Relaxed structures: amorphous Ge47S28Se25

A learned potential made each cell by melting and quenching, and DFT then relaxed it at 0 K.

A cell of the glass, with its volume free (Ge47S28Se25), relaxed in r2SCAN+rVV10:
100
Lattice="13.5749 0 0 0 13.5749 0 0 0 13.5749" pbc="T T T"
Ge 11.291 5.033 0.349
S 9.412 10.577 0.3
S 6.865 1.671 0.59
S 13.439 4.483 0.749
Se 7.125 5.321 0.673
Ge 5.466 7.069 0.691
Ge 13.228 2.255 0.886
S 12.668 10.027 1.001
Ge 0.841 8.59 1.116
S 2.944 9.869 1.1
Ge 0.085 12.179 1.151
S 6.521 8.926 1.406
Ge 6.923 13.152 1.366
Ge 11.31 13.244 1.608
Se 1.69 1.399 1.748
Ge 10.68 8.465 1.719
Ge 3.127 4.473 1.801
Ge 8.721 6.534 2.166
Se 10.064 4.51 2.315
S 4.041 6.677 2.271
S 11.621 1.769 2.374
Ge 7.101 3.152 2.444
Ge 9.091 12.614 2.596
Se 5.174 12.622 2.894
Se 4.688 3.028 3.188
Ge 0.886 6.98 3.187
S 12.065 7.155 3.453
Se 9.253 10.565 3.846
Se 12.791 12.182 4.058
S 8.291 0.558 4.261
Ge 1.878 1.952 4.253
S 0.359 3.713 4.345
S 0.913 9.084 4.442
Ge 7.629 6.327 4.47
S 5.31 9.475 4.591
Ge 6.445 12.967 4.872
Ge 12.381 8.577 5.201
Ge 11.239 10.823 5.231
Se 2.73 11.894 5.207
Ge 5.668 7.427 5.454
Ge 4.708 3.859 5.641
Se 3.742 6.154 5.623
S 9.235 7.613 5.584
Ge 0.611 13.487 5.561
Se 7.219 4.265 5.693
Ge 6.556 10.728 6.012
Se 11.71 1.32 6.25
Ge 12.814 3.422 6.233
S 5.341 0.733 6.32
Ge 2.392 9.524 6.357
Ge 9.25 1.829 6.528
Se 11.134 5.067 6.507
Ge 8.155 9.058 6.906
S 0.94 6.608 7.045
Ge 3.972 12.683 7.091
Ge 12.326 7.105 7.23
Ge 10.752 11.71 7.532
Se 8.802 13.132 7.649
Se 6.378 7.717 7.829
S 0.599 10.183 7.752
Ge 0.616 12.439 7.822
S 0.584 3.086 8.015
Se 5.281 10.993 8.043
Ge 7.993 5.503 8.221
Se 9.728 9.765 8.54
Ge 1.116 5.162 8.711
S 2.566 13.255 8.725
Se 8.567 2.814 9.021
Ge 3.45 2.561 9.256
Ge 12.335 12.371 9.403
Se 3.313 5.232 9.609
Ge 11.864 7.887 9.638
S 9.917 6.498 9.719
Ge 11.15 4.338 9.776
S 11.666 0.98 9.856
Ge 9.195 0.573 10.032
Se 6.67 5.434 10.42
Se 13.221 5.783 10.488
S 5.294 1.89 10.655
Se 7.639 9.016 11.083
Se 1.844 2.228 11.244
Ge 7.286 3.147 11.248
S 3.235 10.653 11.3
Ge 12.365 10.84 11.44
Ge 8.56 6.721 11.764
Ge 9.905 11.646 11.798
Ge 2.254 4.672 11.993
Ge 12.283 1.072 12.247
Se 10.448 3.705 12.156
S 4.64 7.378 12.212
S 0.012 12.691 12.294
S 1.1 7.909 12.528
Ge 3.057 8.896 12.614
Ge 3.998 1.683 12.696
Se 6.192 12.048 12.905
Se 10.132 0.243 13.05
S 4.254 4.006 13.244
Ge 7.387 9.943 13.192
Ge 3.291 11.921 13.244
S 11.42 7.182 13.4

A cell of the glass, with its volume free (Ge47S28Se25), relaxed in r2SCAN+rVV10:
100
Lattice="13.8294 0 0 0 13.8294 0 0 0 13.8294" pbc="T T T"
Ge 13.57 11.6 0.014
S 7.553 4.486 0.051
Ge 9.142 8.425 0.147
Ge 2.142 12.067 0.319
Ge 2.74 0.646 0.447
Se 10.566 6.442 0.722
S 10.371 10.24 0.789
S 4.966 0.488 0.962
Ge 12.523 9.539 0.98
Se 4.579 5.478 1.076
Ge 3.344 8.953 1.216
S 12.24 1.008 1.653
Se 7.316 8.41 1.783
S 2.694 10.893 2.149
Ge 6.829 5.427 2.152
Ge 13.05 12.792 2.166
Se 8.812 13.181 2.203
Se 1.098 6.306 2.281
S 9.64 3.145 2.399
Ge 3.399 6.854 2.605
Se 2.307 1.511 2.666
Ge 10.324 1.084 2.763
Se 5.967 3.023 3.153
Se 12.91 9.267 3.337
Se 13.236 3.713 3.717
Ge 0.911 13.736 3.675
Ge 8.029 9.486 3.804
Ge 11.895 11.347 3.834
Ge 9.435 11.527 3.808
Ge 10.623 3.816 4.436
S 5.602 13.77 4.372
S 5.995 10.117 4.55
Ge 7.215 1.536 4.875
Ge 13.256 1.579 4.886
Se 10.837 1.242 5.136
Ge 5.21 4.114 5.083
Ge 3.59 7.527 5.085
S 9.013 8.038 5.18
Se 2.265 12.495 5.185
S 3.008 3.609 5.253
S 5.587 6.275 5.346
Ge 6.437 12.095 5.537
Ge 13.76 4.581 5.944
S 12.394 11.942 5.953
Se 8.766 12.346 5.961
Ge 2.203 5.574 6.112
S 12.331 6.212 6.43
Ge 0.66 11.263 6.406
S 5.992 2.817 6.73
S 0.798 9.035 6.675
Ge 3.685 1.856 6.973
Se 13.725 2.449 7.061
Se 8.612 4.893 7.059
Ge 8.919 9.317 7.138
Se 5.156 12.212 7.513
Ge 10.668 5.801 7.892
Ge 4.445 8.195 7.852
S 8.854 1.209 8.106
Ge 2.732 5.107 8.514
S 1.031 11.84 8.501
Se 10.422 8.029 8.589
S 6.606 8.856 8.606
Ge 8.958 3.354 8.846
S 3.083 2.958 8.922
Ge 0.875 9.583 8.938
S 4.676 6.164 9.118
Ge 6.141 10.952 9.368
Se 11.157 4.09 9.477
S 8.307 11.849 9.49
S 3.112 9.252 9.636
Se 1.072 5.978 10.017
Ge 8.109 0.332 10.056
Se 11.804 11.566 10.309
Ge 4.006 12.113 10.299
Se 7.282 3.127 10.455
Se 5.591 0.276 10.892
Ge 3.382 7.251 11.028
Se 1.11 13.8 11.049
S 8.622 6.204 11.168
Ge 13.423 9.795 11.249
S 11.909 8.06 11.513
Ge 8.285 8.499 11.495
Ge 9.555 11.182 11.561
Ge 6.521 5.193 11.832
Ge 12.848 13.113 11.904
S 11.481 1.08 11.965
Ge 2.195 1.918 12.123
Se 5.811 8.193 12.106
Ge 9.563 13.758 12.07
Ge 2.052 4.742 12.159
S 3.615 11.282 12.507
S 0.432 3.234 12.739
Ge 9.654 4.709 12.796
Ge 6.264 13.63 13.166
S 1.907 8.545 13.276
Se 8.17 1.192 13.521
Ge 12.578 7.429 13.563
Ge 5.16 9.912 13.594
Ge 1.022 6.456 13.723
Se 7.055 11.401 13.696

A cell of the glass, with its volume free (Ge47S28Se25), relaxed in r2SCAN+rVV10:
100
Lattice="13.6783 0 0 0 13.6783 0 0 0 13.6783" pbc="T T T"
Ge 4.612 2.528 0.004
Ge 6.786 8.669 0.253
Se 10.866 3.028 0.47
Ge 11.945 12.629 0.58
Ge 0.378 7.616 0.828
S 0.585 5.386 0.914
Se 2.222 2.381 1.043
Ge 10.281 8.027 1.191
S 5.347 10.314 1.179
Ge 2.81 5.745 1.389
S 9.652 5.905 1.502
Ge 1.44 0.185 1.597
Se 6.464 0.055 1.721
Se 2.493 8.113 1.788
Se 8.702 9.637 1.888
Se 7.153 3.575 2.059
S 6.055 7.319 2.099
Se 12.36 8.508 2.264
Ge 7.654 5.791 2.509
S 2.858 12.462 2.638
S 13.446 0.538 3.091
Ge 12.261 11.988 3.098
Ge 9.688 0.987 3.152
Ge 4.756 13.456 3.331
S 3.595 5.144 3.351
Ge 2.417 3.12 3.541
Ge 7.245 8.772 3.962
S 4.399 1.861 4.211
S 10.373 12.744 4.188
Ge 6.357 3.284 4.42
S 7.927 6.505 4.647
S 3.327 9.394 4.72
Se 10.907 2.851 4.753
Ge 1.265 0.981 4.922
Se 7.739 1.178 4.857
Ge 10.381 6.835 4.988
Se 9.982 9.34 5.06
Se 5.456 12.173 5.2
Se 0.036 4.793 5.469
Ge 1.673 8.003 5.527
Ge 13.073 2.458 5.867
S 13.209 11.255 5.856
Ge 3.54 11.066 6.174
Ge 1.398 12.491 6.313
Ge 9.253 2.213 6.487
Se 3.311 6.378 6.904
S 6.333 8.653 7.203
Se 8.264 12.026 7.194
Ge 1.5 4.831 7.331
Ge 9.87 10.157 7.279
Ge 7.859 4.308 7.435
Se 10.324 6.172 7.401
Ge 10.135 0.032 7.532
S 2.375 2.754 7.514
Ge 11.761 11.788 7.492
Ge 12.988 7.446 7.604
S 1.222 9.107 7.641
Se 5.774 3.056 7.75
S 12.542 2.203 8.078
Ge 4.571 9.755 8.103
Ge 6.708 6.656 8.371
Ge 9.838 8.108 8.698
Ge 2.855 8.022 8.829
Ge 1.081 12.88 8.75
Ge 0.939 1.719 8.964
Se 0.263 5.683 9.136
S 12.774 12.108 9.427
S 4.212 0.633 9.568
Ge 7.609 12.538 9.59
Ge 8.707 3.342 9.697
Se 11.995 8.63 9.693
S 5.638 10.972 9.848
Ge 5.194 3.747 9.937
Ge 9.823 1.079 10
S 8.08 7.711 10.06
Se 5.078 6.158 10.171
S 2.098 11.427 10.181
S 9.063 10.988 10.361
Ge 4.028 12.393 10.629
Se 10.342 4.894 10.652
Se 1.348 2.762 11.046
S 11.873 1.479 11.069
Ge 3.694 2.224 11.201
Ge 2.694 7.124 11.324
Se 7.032 3.271 11.422
Ge 12.399 7.026 11.63
Ge 8.589 6.203 11.984
S 8.933 0.349 12.07
Ge 12.118 3.747 12.121
S 4.184 8.759 12.053
Se 10.244 8.175 12.494
S 0.321 8.562 12.49
S 11.529 11.21 12.584
Ge 9.242 11.583 12.588
S 4.006 12.735 12.818
Ge 10.925 0.931 13.132
Se 4.208 5.059 13.308
Se 0.522 12.867 13.395
Ge 6.213 12.095 13.51
Ge 3.202 10.116 13.642

A cell of the glass, with its volume free (Ge47S28Se25), relaxed in r2SCAN+rVV10:
100
Lattice="13.6678 0 0 0 13.6678 0 0 0 13.6678" pbc="T T T"
Se 11.138 13.264 0.032
Se 8.22 9.091 0.119
Se 4.556 8.652 0.228
Se 3.532 5.03 0.58
Ge 5.404 6.508 0.731
Ge 5.054 13.573 0.874
Ge 8.209 3.778 1.14
S 3.397 11.994 1.098
Ge 6.311 10.134 1.203
Ge 12.05 7.273 1.318
Ge 8.945 0.267 1.525
Ge 12.855 0.789 1.606
S 11.513 9.446 1.667
S 0.411 6.662 1.878
S 5.994 3.075 1.953
S 0.001 12.188 1.97
Ge 9.434 8.611 2.054
Se 10.086 6.289 2.171
Se 2.478 1.484 2.361
Se 10.066 2.283 2.689
Ge 2.059 12.818 2.691
Ge 6.463 0.883 2.888
Se 6.467 6.533 2.921
Ge 1.423 9.641 3.54
Ge 11.582 12.402 3.592
Ge 5.746 4.427 3.729
Ge 6.069 9.798 3.812
Se 13.536 3.837 3.854
Se 8.564 9.505 4.027
Ge 1.988 2.806 4.31
Se 3.456 4.698 4.414
S 2.749 11.555 4.39
Se 3.039 8.133 4.699
S 6.438 11.954 4.725
Ge 9.279 2.445 4.932
S 13.221 13.271 4.929
S 5.521 1.366 4.973
S 11.27 7.843 4.991
Ge 11.464 10.101 5.039
Ge 6.908 3.064 5.405
S 0.089 9.821 5.631
S 10.426 4.222 5.743
Ge 12.444 3.259 5.878
Se 9.78 0.374 6.074
S 1.968 1.526 6.063
Ge 1.655 6.381 6.103
Ge 13.076 7.68 6.348
Ge 12.092 0.871 6.372
Ge 5.719 11.628 6.794
Ge 3.11 9.304 6.858
Ge 1.696 11.548 6.851
S 5.35 9.473 7.29
S 13.664 4.25 7.523
S 8.779 7.011 7.51
S 6.718 3.562 7.556
Ge 5.02 5.377 7.612
Se 11.127 10.64 7.591
Ge 8.478 9.933 7.671
Se 3.881 12.914 7.653
S 2.47 7.497 8.048
S 7.416 12.287 8.093
Ge 1.615 2.422 8.221
Se 13.043 0.064 8.4
Ge 11.821 8.375 8.43
S 3.476 3.89 8.697
Ge 8.276 5.253 8.904
S 10.719 2.829 9.04
Ge 0.83 10.589 9.356
Ge 12.159 4.647 9.461
Ge 9.748 7.444 9.629
Se 6.043 6.16 9.832
Ge 11.47 0.957 9.937
S 8.579 9.54 9.993
Ge 4.212 12.229 9.998
S 13.459 8.588 10.078
Ge 10.608 10.935 10.282
Se 9.59 13.2 10.354
Se 6.142 1.117 10.544
Ge 2.512 5.158 10.491
Ge 6.747 12.261 10.495
Se 2.956 10.291 10.735
Se 0.435 3.636 10.759
S 13.378 11.905 10.865
Se 2.797 0.28 10.97
Ge 8.133 2.487 11.252
Ge 6.234 4.36 11.518
Ge 12.346 9.46 12.115
Ge 3.89 3.807 12.188
Ge 12.003 1.322 12.318
Ge 4.479 1.321 12.406
Ge 1.539 11.791 12.433
Se 12.038 6.879 12.623
Se 11.279 3.452 13.051
S 7.113 5.686 13.141
S 0.434 1.304 13.216
Ge 0.974 6.902 13.207
Ge 0.093 3.811 13.278
Se 0.778 9.459 13.414
S 7.848 1.727 13.559
S 6.525 12.073 13.625

A cell of the glass, with its volume free (Ge47S28Se25), relaxed in r2SCAN+rVV10:
100
Lattice="13.7443 0 0 0 13.7443 0 0 0 13.7443" pbc="T T T"
Ge 0.719 0.713 0.12
Ge 7.372 7.107 0.266
Ge 8.785 1.277 0.518
S 9.793 12.978 0.62
S 3.816 3.232 0.658
Ge 9.708 8.202 0.748
S 2.245 10.62 0.651
Se 6.556 0.582 0.815
Se 7.127 4.803 0.873
S 0.369 4.023 0.97
Se 13.584 7.843 0.969
Ge 2.189 8.423 1.093
Ge 2.467 5.085 1.28
Ge 9.403 4.435 1.44
S 5.587 7.937 1.39
Ge 6.343 10.049 1.405
Se 12.302 10.85 1.875
Ge 13.043 0.979 2.098
Se 8.592 9.903 2.341
Ge 0.877 11.28 2.287
Ge 11.289 12.982 2.328
S 1.329 13.478 2.407
Ge 3.979 1.73 2.513
Se 9.457 2.349 2.541
Se 10.658 6.034 2.602
S 5.084 11.171 2.824
Ge 13.391 3.347 3.182
Ge 2.328 8.224 3.59
S 1.895 2.555 3.735
Se 5.27 3.381 3.958
Ge 6.69 12.373 4.021
S 0.896 6.651 4.334
Ge 7.894 8.421 4.378
Se 1.561 10.352 4.357
Ge 10.278 12.653 4.613
Se 4.263 7.518 4.756
Ge 3.215 3.847 5.025
Ge 10.749 5.657 5.064
Se 10.36 8.42 5.065
Se 8.441 4.771 5.279
S 4.807 13.339 5.281
S 10.08 1.139 5.429
Se 12.586 12.383 5.425
Se 7.106 10.474 5.771
Ge 2.556 6.166 5.856
Se 13.478 2.332 6.508
Ge 11.855 0.536 6.581
Ge 5.671 1.467 6.555
Ge 8.855 11.947 6.686
S 3.44 2.564 7.023
S 1.896 12.838 7.048
Ge 4.116 12.233 7.267
Ge 10.141 8.218 7.413
Ge 1.625 1.241 7.478
Ge 8.532 5.034 7.597
S 2.167 9.179 7.671
Ge 4.541 9.507 7.826
S 8.247 7.217 8.04
Se 12.298 7.367 7.958
S 10.473 4.141 8.346
Ge 1.948 6.886 8.346
S 13.141 10.594 8.384
Se 9.532 10.272 8.469
S 11.195 0.04 8.668
Ge 8.803 0.281 8.694
Se 5.319 0.077 8.765
S 7.007 4.067 8.874
Se 4.378 6.551 9.009
Ge 11.556 5.755 9.517
Ge 12.466 2.311 9.626
Ge 1.329 10.357 9.61
Se 1.221 1.524 9.811
Ge 11.525 10.911 9.881
Ge 8.294 2.493 10.012
S 4.516 10.098 10.171
Ge 4.427 2.113 10.28
Se 13.457 4.66 10.329
Ge 2.195 13.04 10.758
Ge 4.61 7.987 10.883
S 10.241 6.783 10.964
Se 8.779 12.981 10.996
S 0.949 8.281 11.2
Ge 11.345 8.789 11.314
Ge 7.442 10.021 11.272
S 6.48 2.201 11.447
Se 6.874 7.402 11.559
Se 11.842 1.445 11.999
Ge 11.104 12.657 12.015
S 3.701 0.645 12.097
Ge 6.289 13.573 12.16
Ge 9.699 2.591 12.263
S 0.539 12.77 12.408
Ge 2.734 7.692 12.494
S 2.194 5.509 12.631
Se 9.585 9.891 12.638
Ge 2.258 2.427 12.804
Ge 13.284 9.504 12.825
Ge 13.437 5.698 13.017
S 6.126 10.851 13.095
S 10.599 4.407 13.309

A cell of the glass, with its volume free (Ge47S28Se25), relaxed in r2SCAN+rVV10:
100
Lattice="13.5231 0 0 0 13.5231 0 0 0 13.5231" pbc="T T T"
S 12.82 13.426 0.204
S 12.633 3.462 0.404
Se 8.921 3.87 0.358
Ge 2.696 5.526 0.399
Se 8.059 13.163 0.372
Se 10.411 9.602 0.596
Ge 5.433 7.696 0.654
S 0.439 9.958 1.045
Ge 6.237 11.634 0.955
S 2.465 12.66 0.967
S 12.361 6.533 1.258
Ge 1.299 3.174 1.361
Se 5.163 1.846 1.532
S 4.686 5.625 1.631
Ge 2.196 8.703 1.595
Ge 0.896 0.657 1.655
Ge 12.26 8.732 1.933
Ge 4.421 13.112 1.91
Se 8.046 6.868 2.084
Ge 8.811 9.064 2.242
S 10.175 1.604 2.59
Se 4.099 9.56 2.645
Ge 9.651 4.075 2.709
S 7.113 10.492 2.696
Ge 8.337 0.192 2.806
S 11.912 11.773 2.906
Ge 13.314 5.924 3.202
Se 1.742 7.251 3.472
Se 0.291 3.667 3.616
S 7.353 3.801 3.652
Ge 13.198 13.421 3.754
Ge 6.339 1.668 3.904
Ge 9.884 11.921 3.881
S 4.317 12.941 4.114
Ge 2.795 11.135 4.28
Ge 3.523 4.546 4.476
Ge 12.311 9.052 4.469
Se 9.756 9.486 4.456
Ge 11.26 1.19 4.621
S 11.811 6.618 4.751
S 5.263 6.225 4.933
S 0.601 12.653 5.622
Ge 2.099 1.034 5.669
Ge 7.005 4.864 5.711
S 8.592 6.439 5.674
S 10.245 13.053 5.804
Se 10.86 3.159 5.867
Se 4.424 2.744 6.141
S 2.199 5.497 6.338
Se 3.976 10.973 6.651
Ge 4.005 6.986 6.794
S 7.662 1.416 6.949
Ge 2.313 9.06 6.9
S 7.947 10.681 6.946
Ge 12.324 5.7 7.036
S 0.69 2.442 7.24
Ge 9.805 6.118 7.562
Ge 6.975 8.569 7.644
Ge 10.065 9.961 7.632
Ge 3.127 13.15 7.585
Ge 9.582 2.281 7.717
Ge 6.454 3.305 7.69
Se 12.75 8.016 7.717
Ge 2.759 3.784 7.926
Se 13.159 11.049 8.333
Ge 6.455 11.927 8.451
Se 5.135 5.899 8.628
Se 8.822 4.287 8.877
S 9.075 7.957 8.887
Ge 13.484 1.268 9.035
Ge 1.24 12.681 9.047
Ge 10.982 0.838 9.247
S 2.572 8.919 9.197
Ge 10.171 11.928 9.403
Ge 0.739 7.702 9.46
Se 4.408 0.211 9.557
Se 5.82 9.65 9.616
S 1.534 5.654 9.758
Ge 4.971 2.683 9.867
Se 8.006 12.47 10.404
Se 11.543 5.325 10.741
Ge 3.716 6.522 10.663
Ge 13.176 10.664 10.699
Se 0.767 2.434 11.043
Se 1.599 11.879 11.255
Se 10.432 1.737 11.407
S 6.771 2.462 11.4
Ge 10.726 7.508 11.383
S 13.316 8.486 11.38
Ge 7.546 10.066 11.401
Se 11.159 11.492 11.558
Ge 0.171 4.959 11.917
S 3.717 4.439 11.991
Se 6.785 6.491 12.056
Ge 12.508 1.731 12.533
S 5.598 10.621 12.639
Ge 5.942 0.754 12.689
Ge 5.896 4.385 13.215
S 3.029 7.912 13.178
Ge 8.968 6.259 13.322
